Relaxed structures from a DFT study of SiCl2CH3 adsorbed on Ru/Si-terminated CsCl-type RuSi(110)

They can include metastable forms and reference structures, such as a clean host or a free molecule. Learned potentials proposed many of the starting structures, and made any amorphous part.

A slab (CCl2H3Ru32Si33), relaxed in rev-vdW-DF2 with the first 32 atoms held:
71
Lattice="10.1525 0 0 -3.3842 9.5719 0 0 0 25" pbc="T T F"
Ru 0.846 1.196 6
Si 3.384 1.196 6
Ru 5.922 1.196 6
Si 8.46 1.196 6
Si 0 3.59 6
Ru 2.538 3.59 6
Si 5.076 3.59 6
Ru 7.614 3.59 6
Ru -0.846 5.982 6
Si 1.692 5.982 6
Ru 4.23 5.982 6
Si 6.768 5.982 6
Si -1.692 8.375 6
Ru 0.846 8.375 6
Si 3.384 8.375 6
Ru 5.922 8.375 6
Si 0 0 8.072
Ru 2.538 0 8.072
Si 5.076 0 8.072
Ru 7.614 0 8.072
Ru -0.846 2.393 8.072
Si 1.692 2.393 8.072
Ru 4.23 2.393 8.072
Si 6.768 2.393 8.072
Si -1.692 4.786 8.072
Ru 0.846 4.786 8.072
Si 3.384 4.786 8.072
Ru 5.922 4.786 8.072
Ru -2.538 7.179 8.072
Si 0 7.179 8.072
Ru 2.538 7.179 8.072
Si 5.076 7.179 8.072
Ru 0.823 1.21 10.113
Ru 5.918 1.197 10.089
Ru 2.509 3.607 10.116
Ru 7.637 3.57 10.114
Ru -0.821 5.962 10.117
Ru 4.223 5.981 10.086
Ru 0.846 8.369 10.086
Ru 5.925 8.372 10.089
Si 3.39 1.196 10.184
Si 8.445 1.173 10.166
Si 0.012 3.606 10.212
Si 5.075 3.589 10.18
Si 1.701 5.995 10.202
Si 6.766 5.988 10.183
Si -1.693 8.375 10.181
Si 3.386 8.378 10.171
Ru 7.62 0.007 12.117
Ru 4.239 2.404 12.128
Ru 5.903 4.79 12.12
Ru -2.532 7.189 12.129
Ru 2.56 7.21 12.125
Ru -0.836 9.556 12.121
Si 1.714 2.344 12.22
Ru -0.83 2.412 12.232
Ru 0.852 4.796 12.218
Si 3.393 4.799 12.249
Si 8.406 4.787 12.218
Si 0.009 7.192 12.249
Si 0.01 0.013 12.28
Si 5.077 0.021 12.276
Si 6.78 2.409 12.275
Si 5.096 7.186 12.276
Si -0.566 2.716 14.571
Cl 0.678 4.562 14.763
H 7.574 3.937 15.35
Cl 0.622 1.341 15.629
C 8.175 3.101 15.738
H 7.527 2.213 15.813
H 8.551 3.353 16.739

A slab (CCl2H3Ru32Si33), relaxed in rev-vdW-DF2 with the first 32 atoms held:
71
Lattice="10.1525 0 0 -3.3842 9.5719 0 0 0 25" pbc="T T F"
Ru 0.846 1.196 6
Si 3.384 1.196 6
Ru 5.922 1.196 6
Si 8.46 1.196 6
Si 0 3.59 6
Ru 2.538 3.59 6
Si 5.076 3.59 6
Ru 7.614 3.59 6
Ru -0.846 5.982 6
Si 1.692 5.982 6
Ru 4.23 5.982 6
Si 6.768 5.982 6
Si -1.692 8.375 6
Ru 0.846 8.375 6
Si 3.384 8.375 6
Ru 5.922 8.375 6
Si 0 0 8.072
Ru 2.538 0 8.072
Si 5.076 0 8.072
Ru 7.614 0 8.072
Ru -0.846 2.393 8.072
Si 1.692 2.393 8.072
Ru 4.23 2.393 8.072
Si 6.768 2.393 8.072
Si -1.692 4.786 8.072
Ru 0.846 4.786 8.072
Si 3.384 4.786 8.072
Ru 5.922 4.786 8.072
Ru -2.538 7.179 8.072
Si 0 7.179 8.072
Ru 2.538 7.179 8.072
Si 5.076 7.179 8.072
Ru 0.843 1.2 10.089
Ru 5.923 1.203 10.087
Ru 2.545 3.591 10.086
Ru 7.589 3.61 10.116
Ru -0.869 6.001 10.114
Ru 4.259 5.965 10.116
Ru 0.85 8.374 10.089
Ru 5.946 8.361 10.113
Si 3.382 1.194 10.171
Si 8.461 1.197 10.181
Si 0.003 3.583 10.183
Si 5.067 3.577 10.202
Si 1.693 5.983 10.18
Si 6.756 5.966 10.212
Si -1.677 8.398 10.166
Si 3.379 8.376 10.184
Ru 7.605 0.016 12.121
Ru 4.209 2.362 12.125
Ru 9.3 2.383 12.129
Ru 0.865 4.781 12.12
Ru 2.529 7.168 12.128
Ru -0.852 9.565 12.117
Si 6.759 2.38 12.249
Si -1.637 4.785 12.217
Si 3.375 4.773 12.249
Ru 5.916 4.777 12.218
Si 5.055 7.228 12.221
Ru 7.599 7.16 12.231
Si 1.672 2.386 12.277
Si -0.011 7.163 12.275
Si 1.692 9.551 12.276
Si 6.758 9.558 12.281
Si 7.344 6.85 14.572
Cl 6.088 5.012 14.763
H -0.812 5.6 15.349
Cl 6.171 8.23 15.637
C -1.396 6.45 15.733
H -0.731 7.325 15.802
H -1.774 6.21 16.737

A slab (CCl2H3Ru32Si33), relaxed in rev-vdW-DF2 with the first 32 atoms held:
71
Lattice="10.1525 0 0 -3.3842 9.5719 0 0 0 25" pbc="T T F"
Ru 0.846 1.196 6
Si 3.384 1.196 6
Ru 5.922 1.196 6
Si 8.46 1.196 6
Si 0 3.59 6
Ru 2.538 3.59 6
Si 5.076 3.59 6
Ru 7.614 3.59 6
Ru -0.846 5.982 6
Si 1.692 5.982 6
Ru 4.23 5.982 6
Si 6.768 5.982 6
Si -1.692 8.375 6
Ru 0.846 8.375 6
Si 3.384 8.375 6
Ru 5.922 8.375 6
Si 0 0 8.072
Ru 2.538 0 8.072
Si 5.076 0 8.072
Ru 7.614 0 8.072
Ru -0.846 2.393 8.072
Si 1.692 2.393 8.072
Ru 4.23 2.393 8.072
Si 6.768 2.393 8.072
Si -1.692 4.786 8.072
Ru 0.846 4.786 8.072
Si 3.384 4.786 8.072
Ru 5.922 4.786 8.072
Ru -2.538 7.179 8.072
Si 0 7.179 8.072
Ru 2.538 7.179 8.072
Si 5.076 7.179 8.072
Ru 0.825 1.214 10.113
Ru 5.951 1.179 10.117
Ru 2.542 3.588 10.089
Ru 7.64 3.574 10.114
Ru -0.848 5.986 10.089
Ru 4.229 5.99 10.086
Ru 0.852 8.378 10.086
Ru 5.897 8.397 10.116
Si 3.384 1.197 10.181
Si 8.449 1.18 10.212
Si 0.016 3.611 10.166
Si 5.069 3.59 10.183
Si 1.69 5.98 10.171
Si 6.768 5.984 10.18
Si -1.69 8.37 10.184
Si 3.375 8.363 10.202
Ru 4.223 2.384 12.129
Ru 0.842 4.778 12.117
Ru 5.911 4.803 12.12
Ru 2.515 7.149 12.125
Ru 7.607 7.167 12.128
Ru -0.828 9.568 12.121
Si 6.749 2.444 12.217
Ru 9.293 2.372 12.231
Si 5.067 7.166 12.249
Si -3.331 9.569 12.222
Si 1.683 9.559 12.249
Ru 4.225 9.562 12.218
Si 1.682 2.378 12.282
Si 3.384 4.765 12.276
Si 8.449 4.771 12.274
Si -0.02 7.171 12.276
Si 9.079 2.032 14.572
Cl 7.769 0.233 14.765
H 7.236 3.505 15.338
Cl 0.617 1.39 15.643
C 8.228 3.232 15.729
H -1.315 4.147 15.801
H 8.12 2.797 16.733
